Relaxed point defects in SnSe (Pnma)

Each is one defect in a periodic cell, named by the atoms that it adds and removes. Nearby atoms may have rearranged, and its site needn't be the most stable one. Unless it was free, the lattice is the bulk crystal's, which may come from another functional.

One interstitial H atom (HSe24Sn24, charge +1), relaxed in r2SCAN+rVV10:
49
Lattice="0 -4.1212 -9.1532 0 -8.2425 9.1532 -11.5271 0 -4.5766" pbc="T T T"
Se -9.85 -5.169 -11.359
Sn -7.166 -5.11 -10.822
Se -4.072 -5.192 -9.204
Se -7.462 -3.039 -9.041
Sn -10.19 -7.232 -8.587
Sn -10.186 -3.1 -8.592
Sn -4.38 -3.148 -7.384
Se -1.645 -3.067 -6.857
Se -9.801 -9.312 -6.824
Se -9.828 -5.16 -6.792
Sn -7.091 -9.145 -6.363
Sn -7.103 -5.078 -6.306
Sn -1.336 -5.134 -5.052
Se -4.069 -9.3 -4.712
Se -4.051 -5.203 -4.621
Se -7.422 -7.155 -4.489
Se -7.443 -3.022 -4.498
Sn -10.127 -7.225 -4.064
Sn -10.156 -3.109 -4.063
Sn -10.204 -11.351 -3.955
Sn -4.369 -7.292 -2.827
Sn -4.384 -3.154 -2.807
Se -1.653 -7.22 -2.3
Se -1.665 -3.077 -2.299
Se -9.807 -9.263 -2.202
Se -9.831 -5.158 -2.246
Sn -7.105 -5.051 -1.784
Sn -7.104 -9.223 -1.707
Sn -1.338 -5.137 -0.503
Sn -1.365 -9.161 -0.381
Sn -1.393 -1.111 -0.382
Se -4.059 -9.351 -0.071
Se -4.056 -5.194 -0.077
Se -7.353 -7.143 0.046
Se -7.454 -3.046 0.088
Sn -10.03 -7.217 0.411
Sn -4.395 -7.278 1.708
Sn -4.403 -3.155 1.748
Se -1.675 -7.219 2.228
Se -9.827 -9.232 2.319
Se -1.676 -3.081 2.272
Sn -7.118 -9.262 2.774
Sn -1.345 -5.155 4.048
Sn -1.387 -9.218 4.109
Se -4.108 -9.37 4.455
Se -7.414 -7.151 4.581
Sn -4.952 -7.277 5.994
H -0.284 -7.212 6.817
Se -1.763 -7.208 7.001

One interstitial H atom (HSe24Sn24, charge -1), relaxed in r2SCAN+rVV10:
49
Lattice="0 -4.1212 -9.1532 0 -8.2425 9.1532 -11.5271 0 -4.5766" pbc="T T T"
Se -9.915 -5.093 -11.424
Sn -7.202 -4.981 -10.903
Se -4.126 -5.232 -9.29
Se -7.532 -2.925 -9.098
Sn -10.248 -3.017 -8.656
Sn -10.241 -7.144 -8.627
Sn -4.468 -3.156 -7.409
Se -1.715 -3.168 -7.028
Se -9.921 -9.132 -6.755
Se -9.914 -5.066 -6.844
Sn -7.186 -5.054 -6.317
Sn -1.386 -5.17 -5.169
Se -4.107 -9.404 -4.665
Se -4.122 -5.26 -4.73
Se -7.498 -7.089 -4.498
Se -7.512 -2.979 -4.524
Sn -10.217 -11.288 -4.115
Sn -10.204 -7.167 -4.05
Sn -10.229 -3.07 -4.046
Sn -4.455 -3.155 -2.986
Sn -4.432 -7.32 -2.884
H -5.892 -10.349 -2.362
Se -1.706 -7.219 -2.375
Se -1.733 -3.096 -2.432
Se -9.922 -9.262 -2.293
Se -9.897 -5.093 -2.204
Sn -7.145 -9.032 -1.73
Sn -7.181 -5.043 -1.656
Sn -1.392 -5.124 -0.596
Sn -1.408 -1.033 -0.581
Sn -1.39 -9.264 -0.537
Se -4.126 -9.353 -0.125
Se -4.111 -5.215 -0.122
Se -7.507 -2.927 0.081
Se -7.508 -6.945 0.325
Sn -10.259 -7.1 0.604
Sn -4.425 -7.305 1.697
Sn -4.441 -3.152 1.686
Se -1.696 -7.22 2.179
Se -1.713 -3.134 2.209
Se -9.931 -9.226 2.33
Sn -7.167 -5.057 2.748
Sn -7.199 -9.148 2.787
Sn -1.383 -9.332 3.922
Sn -1.398 -5.182 4.024
Se -4.133 -9.462 4.21
Se -7.506 -7.114 4.591
Sn -4.435 -7.431 6.275
Se -1.632 -7.184 6.805

One interstitial H atom (HSe24Sn24, atomic moments summing to 0.5 μB), relaxed in r2SCAN+rVV10:
49
Lattice="0 -4.1212 -9.1532 0 -8.2425 9.1532 -11.5271 0 -4.5766" pbc="T T T"
Se -9.872 -5.141 -11.386
Sn -7.169 -5.119 -10.879
Se -4.086 -5.169 -9.2
Se -7.465 -3.057 -9.065
Sn -10.179 -7.217 -8.608
Sn -10.192 -3.079 -8.618
Sn -4.404 -7.256 -7.397
Sn -4.404 -3.123 -7.352
Se -9.805 -9.288 -6.824
Se -9.841 -5.146 -6.802
Se -1.658 -3.081 -6.845
Sn -7.111 -5.086 -6.315
Sn -1.343 -5.133 -5.024
Se -4.081 -9.295 -4.699
Se -4.07 -5.186 -4.617
Se -7.419 -7.169 -4.493
Se -7.442 -3.024 -4.5
Sn -10.127 -7.217 -4.074
Sn -10.154 -3.087 -4.077
Sn -10.218 -11.338 -4.018
Sn -4.376 -7.276 -2.816
Sn -4.4 -3.123 -2.793
Se -1.652 -7.223 -2.3
Se -9.833 -5.145 -2.25
Se -1.676 -3.085 -2.293
Se -9.815 -9.257 -2.214
Sn -7.108 -5.069 -1.776
Sn -7.108 -9.237 -1.736
Sn -1.345 -5.143 -0.49
Sn -1.34 -9.182 -0.384
Sn -1.395 -1.115 -0.352
Se -4.043 -9.345 -0.064
Se -4.066 -5.19 -0.071
Se -7.353 -7.163 0.057
Se -7.446 -3.042 0.085
Sn -10.048 -7.197 0.39
Sn -4.391 -7.272 1.733
Se -1.659 -7.226 2.244
Se -9.821 -9.216 2.307
Se -1.674 -3.079 2.274
Sn -7.097 -9.256 2.754
Sn -7.094 -5.071 2.789
Sn -1.357 -9.237 4.121
Sn -1.361 -5.16 4.067
Se -4.1 -9.337 4.47
Se -7.402 -7.18 4.603
Sn -4.899 -7.268 6.078
H -0.258 -7.338 6.811
Se -1.739 -7.221 6.98
